Relaxed crystal structures

CeTi2O6 (C2/c), relaxed in r2SCAN:
{"group": "C2/c", "cell": {"a": 10.556, "b": 8.559, "c": 5.164, "beta": 114.81}, "sites": [["Ce", "4e", 0, 0.1873, 0.25], ["Ti", "8f", 0.2283, 0.4188, 0.9386], ["O", "8f", 0.1358, 0.4112, 0.5344], ["O", "8f", 0.1376, 0.0469, 0.6439], ["O", "8f", 0.1389, 0.2548, 0.04]]}

Ce3Y4O12 (R3), relaxed in r2SCAN:
{"group": "R3", "cell": {"a": 10.084, "c": 9.329}, "sites": [["Y", "3a", 0, 0, 0], ["Y", "9b", 0.1216, 0.4088, 0.0043], ["Ce", "9b", 0.8751, 0.5908, 0.9787], ["O", "9b", 0.2175, 0.0384, 0.0992], ["O", "9b", 0.7892, 0.9663, 0.8811], ["O", "9b", 0.152, 0.4526, 0.2605], ["O", "9b", 0.8551, 0.5567, 0.7197]]}

Ce3Y4O12 (P-1), no spin, relaxed in r2SCAN:
{"group": "P-1", "cell": {"a": 6.572, "b": 6.617, "c": 6.627, "alpha": 99.99, "beta": 99.66, "gamma": 99.44}, "sites": [["Ce", "1a", 0, 0, 0], ["Ce", "2i", 0.1438, 0.3076, 0.6056], ["Y", "2i", 0.603, 0.1388, 0.3021], ["Y", "2i", 0.3072, 0.6085, 0.1369], ["O", "2i", 0.3203, 0.9342, 0.0723], ["O", "2i", 0.0745, 0.3217, 0.9318], ["O", "2i", 0.933, 0.073, 0.3239], ["O", "2i", 0.4168, 0.5676, 0.8191], ["O", "2i", 0.8261, 0.4199, 0.5719], ["O", "2i", 0.5727, 0.8214, 0.4206]]}

CeY2O5 (Cm), relaxed in r2SCAN:
{"group": "Cm", "cell": {"a": 6.563, "b": 11.218, "c": 6.701, "beta": 108.64}, "sites": [["Y", "2a", 0.02, 0, 0], ["Y", "4b", 0.9863, 0.3489, 0.9975], ["Y", "2a", 0.4974, 0, 0.4886], ["Ce", "4b", 0.5059, 0.3326, 0.5295], ["O", "2a", 0.3732, 0, 0.1465], ["O", "2a", 0.0673, 0, 0.3512], ["O", "4b", 0.1342, 0.312, 0.3532], ["O", "2a", 0.6717, 0, 0.9447], ["O", "4b", 0.6227, 0.322, 0.9058], ["O", "2a", 0.8697, 0, 0.6363], ["O", "4b", 0.8738, 0.3465, 0.6349]]}

Ce3Sc4O12 (R3), relaxed in r2SCAN:
{"group": "R3", "cell": {"a": 9.668, "c": 9.063}, "sites": [["Sc", "3a", 0, 0, 0], ["Sc", "9b", 0.121, 0.4084, -0.008], ["Ce", "9b", 0.8758, 0.5932, 0.9683], ["O", "9b", 0.2104, 0.0317, 0.0946], ["O", "9b", 0.7981, 0.9636, 0.8735], ["O", "9b", 0.1415, 0.4411, 0.2459], ["O", "9b", 0.8473, 0.544, 0.7037]]}

Ce3Y4O12 (P-1), relaxed in r2SCAN:
{"group": "P-1", "cell": {"a": 6.572, "b": 6.617, "c": 6.627, "alpha": 99.99, "beta": 99.67, "gamma": 99.43}, "sites": [["Ce", "1a", 0, 0, 0], ["Ce", "2i", 0.1438, 0.3076, 0.6056], ["Y", "2i", 0.6031, 0.1388, 0.3021], ["Y", "2i", 0.3072, 0.6085, 0.1369], ["O", "2i", 0.3203, 0.9342, 0.0723], ["O", "2i", 0.0746, 0.3217, 0.9318], ["O", "2i", 0.933, 0.073, 0.3239], ["O", "2i", 0.4168, 0.5676, 0.8191], ["O", "2i", 0.8261, 0.42, 0.5719], ["O", "2i", 0.5727, 0.8214, 0.4206]]}

Ce3Y4O12 (P1), relaxed in r2SCAN:
{"group": "P1", "cell": {"a": 6.614, "b": 6.584, "c": 6.616, "alpha": 99.59, "beta": 99.77, "gamma": 99.57}, "sites": [["Ce", "1a", 0, 0, 0], ["Ce", "1a", 0.1475, 0.3176, 0.6147], ["Ce", "1a", 0.6064, 0.1441, 0.3101], ["Y", "1a", 0.3099, 0.6121, 0.148], ["Y", "1a", 0.868, 0.7006, 0.4008], ["Y", "1a", 0.3994, 0.8651, 0.7008], ["Y", "1a", 0.6992, 0.4016, 0.872], ["O", "1a", 0.326, 0.9406, 0.082], ["O", "1a", 0.0794, 0.326, 0.9407], ["O", "1a", 0.939, 0.0829, 0.3288], ["O", "1a", 0.6816, 0.0728, 0.9361], ["O", "1a", 0.932, 0.6835, 0.0752], ["O", "1a", 0.0735, 0.9342, 0.6837], ["O", "1a", 0.4231, 0.5748, 0.8318], ["O", "1a", 0.8305, 0.4238, 0.5797], ["O", "1a", 0.577, 0.8344, 0.4249], ["O", "1a", 0.5852, 0.4323, 0.191], ["O", "1a", 0.1851, 0.5845, 0.4397], ["O", "1a", 0.4338, 0.1874, 0.5877]]}
